Relaxed structures from a DFT study of Ir(EtCp)(cod) adsorbed on Ir(111) precovered with 1.2 (EtCp) per nm²

They can include metastable forms and reference structures, such as a clean host or a free molecule. Learned potentials proposed many of the starting structures, and made any amorphous part.

A slab (C29H39Ir151), relaxed in rev-vdW-DF2 with the first 100 atoms held:
219
Lattice="13.643 0 0 -6.8215 11.8152 0 0 0 32.5" pbc="T T F"
Ir 1.364 0.788 6
Ir 4.093 0.788 6
Ir 6.821 0.788 6
Ir 9.55 0.788 6
Ir 12.279 0.788 6
Ir 0 3.151 6
Ir 2.729 3.151 6
Ir 5.457 3.151 6
Ir 8.186 3.151 6
Ir 10.914 3.151 6
Ir -1.364 5.514 6
Ir 1.364 5.514 6
Ir 4.093 5.514 6
Ir 6.822 5.514 6
Ir 9.55 5.514 6
Ir -2.729 7.877 6
Ir 0 7.877 6
Ir 2.729 7.877 6
Ir 5.457 7.877 6
Ir 8.186 7.877 6
Ir -4.093 10.24 6
Ir -1.364 10.24 6
Ir 1.364 10.24 6
Ir 4.093 10.24 6
Ir 6.822 10.24 6
Ir 0 0 8.228
Ir 2.729 0 8.228
Ir 5.457 0 8.228
Ir 8.186 0 8.228
Ir 10.914 0 8.228
Ir -1.364 2.363 8.228
Ir 1.364 2.363 8.228
Ir 4.093 2.363 8.228
Ir 6.822 2.363 8.228
Ir 9.55 2.363 8.228
Ir -2.729 4.726 8.228
Ir 0 4.726 8.228
Ir 2.729 4.726 8.228
Ir 5.457 4.726 8.228
Ir 8.186 4.726 8.228
Ir -4.093 7.089 8.228
Ir -1.364 7.089 8.228
Ir 1.364 7.089 8.228
Ir 4.093 7.089 8.228
Ir 6.821 7.089 8.228
Ir -5.457 9.452 8.228
Ir -2.729 9.452 8.228
Ir 0 9.452 8.228
Ir 2.729 9.452 8.228
Ir 5.457 9.452 8.228
Ir 0 1.575 10.456
Ir 2.729 1.575 10.456
Ir 5.457 1.575 10.456
Ir 8.186 1.575 10.456
Ir 10.914 1.575 10.456
Ir -1.364 3.938 10.456
Ir 1.364 3.938 10.456
Ir 4.093 3.938 10.456
Ir 6.822 3.938 10.456
Ir 9.55 3.938 10.456
Ir -2.729 6.301 10.456
Ir 0 6.301 10.456
Ir 2.729 6.301 10.456
Ir 5.457 6.301 10.456
Ir 8.186 6.301 10.456
Ir -4.093 8.665 10.456
Ir -1.364 8.665 10.456
Ir 1.364 8.665 10.456
Ir 4.093 8.665 10.456
Ir 6.821 8.665 10.456
Ir -5.457 11.027 10.456
Ir -2.729 11.027 10.456
Ir 0 11.027 10.456
Ir 2.729 11.027 10.456
Ir 5.457 11.027 10.456
Ir 1.364 0.788 12.684
Ir 4.093 0.788 12.684
Ir 6.821 0.788 12.684
Ir 9.55 0.788 12.684
Ir 12.279 0.788 12.684
Ir 0 3.151 12.684
Ir 2.729 3.151 12.684
Ir 5.457 3.151 12.684
Ir 8.186 3.151 12.684
Ir 10.914 3.151 12.684
Ir -1.364 5.514 12.684
Ir 1.364 5.514 12.684
Ir 4.093 5.514 12.684
Ir 6.822 5.514 12.684
Ir 9.55 5.514 12.684
Ir -2.729 7.877 12.684
Ir 0 7.877 12.684
Ir 2.729 7.877 12.684
Ir 5.457 7.877 12.684
Ir 8.186 7.877 12.684
Ir -4.093 10.24 12.684
Ir -1.364 10.24 12.684
Ir 1.364 10.24 12.684
Ir 4.093 10.24 12.684
Ir 6.822 10.24 12.684
Ir 0.008 0.003 14.902
Ir 2.734 0.001 14.919
Ir 8.189 0.012 14.909
Ir 10.919 0.026 14.925
Ir 4.085 2.348 14.911
Ir 1.38 2.356 14.916
Ir 6.827 2.357 14.913
Ir 9.555 2.365 14.92
Ir 12.269 2.355 14.911
Ir -0.005 4.721 14.9
Ir 2.733 4.719 14.888
Ir 5.462 4.719 14.898
Ir 8.202 4.721 14.91
Ir 10.904 4.712 14.904
Ir -4.091 7.087 14.896
Ir -1.366 7.09 14.897
Ir 1.365 7.091 14.889
Ir 4.097 7.089 14.89
Ir 6.826 7.09 14.893
Ir -5.451 9.463 14.906
Ir -2.727 9.475 14.924
Ir -0.001 9.46 14.893
Ir 2.73 9.459 14.899
Ir 5.461 9.459 14.897
Ir -1.377 11.811 14.912
Ir -0.011 1.587 17.051
Ir 5.48 1.59 17.058
Ir -1.329 3.965 17.054
Ir 1.366 3.966 17.073
Ir 4.094 3.966 17.072
Ir 6.788 3.961 17.059
Ir -2.721 6.32 17.072
Ir 0.008 6.305 17.086
Ir 2.728 6.309 17.077
Ir 5.452 6.308 17.08
Ir 8.176 6.321 17.077
Ir -4.095 8.624 17.06
Ir -1.34 8.65 17.078
Ir 1.37 8.654 17.083
Ir 4.094 8.653 17.083
Ir 6.807 8.65 17.086
Ir -5.471 11.001 17.149
Ir 0.013 11.006 17.076
Ir 2.726 10.986 17.067
Ir 5.465 11.008 17.072
Ir 8.171 1.551 17.162
Ir 9.535 3.973 17.246
Ir 2.723 1.601 17.261
Ir 10.932 1.557 17.302
Ir -2.71 10.989 17.314
C 8.704 1.874 19.202
C -4.966 11.3 19.194
C 4.183 0.009 19.341
C 2.027 0.967 19.256
C 3.428 1.291 19.31
C 10.11 1.344 19.341
C 11.019 2.462 19.319
C 8.839 3.361 19.257
C 10.23 3.721 19.297
C -3.579 10.732 19.348
H 5.524 11.412 19.418
H -1.42 8.807 19.52
H 1.237 1.614 19.64
H 8.035 3.995 19.637
H 3.127 4.687 19.613
H -3.965 8.631 19.594
H 2.998 11.049 19.609
H 3.835 2.204 19.748
H 12.021 2.432 19.747
H 10.618 4.648 19.722
H -5.744 10.858 19.831
H -1.643 11.767 19.784
H 7.945 1.419 19.853
H 3.696 7.94 19.948
H 0.958 3.769 19.982
C 10.34 0.072 20.117
H 5.664 5.489 20.055
C -3.421 9.444 20.122
H 1.732 9.145 20.306
C -2.004 9.002 20.443
C 4.969 11.512 20.376
C 3.66 4.596 20.56
C 5.006 5.052 20.806
H 5.034 10.544 20.888
H 12.312 0.456 20.983
C 0.713 3.989 21.036
H -2.013 8.068 21.023
C 3.472 8.092 21.016
H -1.455 9.759 21.025
H 9.813 0.198 21.085
H 0.612 5.081 21.111
H -3.98 9.595 21.068
H -0.265 3.534 21.256
H 0.527 7.444 21.313
C 2.168 8.845 21.276
H 5.6 8.069 21.403
C 3.143 4.061 21.78
H 2.374 9.78 21.822
H 1.862 2.367 21.901
C 4.619 8.156 21.893
C 1.782 3.467 21.996
C 1.161 7.974 22.044
Ir 3.687 6.269 22.076
C 5.346 4.734 22.172
H 6.301 4.91 22.659
H 0.475 8.595 22.655
C 4.186 4.159 22.771
C 1.852 6.926 22.896
H 1.474 3.652 23.04
H 4.765 10.018 23.025
H 1.204 6.078 23.158
C 4.657 8.929 23.2
H 5.565 8.614 23.741
H 4.095 3.833 23.806
C 2.918 7.212 23.824
H 2.622 9.356 23.873
C 3.427 8.631 24.07
H 2.992 6.548 24.692
H 3.684 8.75 25.134
